Relaxed point defects in ZrVZn4 (F-43m)

Each is one defect in a periodic cell, named by the atoms that it adds and removes. Nearby atoms may have rearranged, and its site needn't be the most stable one. Unless it was free, the lattice is the bulk crystal's, which may come from another functional.

One interstitial H atom (HV8Zn32Zr8, net moment 21.6 μB), relaxed in r2SCAN with the lattice free:
49
Lattice="-7.1764 -0.0111 7.1729 -0.0013 7.164 7.1605 -7.164 0.0013 -7.1605" pbc="T T T"
Zn -8.053 0.888 -4.489
Zn -6.267 0.885 -2.697
V -8.955 1.774 -1.805
Zn -11.629 0.831 -0.952
Zn -4.474 0.894 -0.91
Zn -6.258 2.679 -0.91
Zn -8.036 4.473 -0.924
Zr -7.157 -0.005 -0.017
H -12.015 2.303 0.315
Zn -9.839 0.868 0.891
Zn -2.684 0.897 0.876
Zn -8.061 2.68 0.874
Zn -6.255 4.468 0.876
V -12.563 1.755 1.834
V -5.369 1.783 1.779
V -8.95 5.367 1.779
Zn -8.055 0.889 2.677
Zn -9.865 2.667 2.668
Zn -2.685 2.679 2.663
Zn -11.65 4.452 2.668
Zn -4.473 4.467 2.663
Zn -6.265 6.264 2.672
Zr -7.168 3.58 3.553
Zn -2.677 4.475 4.444
Zn -6.27 0.882 4.461
Zn -11.648 2.67 4.461
Zn -4.469 2.683 4.469
Zn -9.855 4.462 4.459
Zn -8.058 6.26 4.459
V -8.963 1.774 5.361
V -12.544 5.355 5.361
V -5.38 5.361 5.356
Zn -6.323 2.687 6.208
Zn -2.681 6.28 6.236
Zn -8.066 4.474 6.259
Zn -9.844 6.251 6.259
Zr -10.743 3.575 7.146
Zr -3.526 3.626 7.125
Zr -0.016 7.136 7.135
Zn -8.043 2.661 8.05
Zn -11.657 6.274 8.05
Zn -4.474 6.255 8.034
Zn -6.285 4.478 8.051
V -8.958 5.359 8.944
Zn -6.264 6.261 9.838
Zr -7.17 3.563 10.733
Zr -10.755 7.148 10.733
Zr -3.574 7.148 10.714
Zn -8.062 6.256 11.619
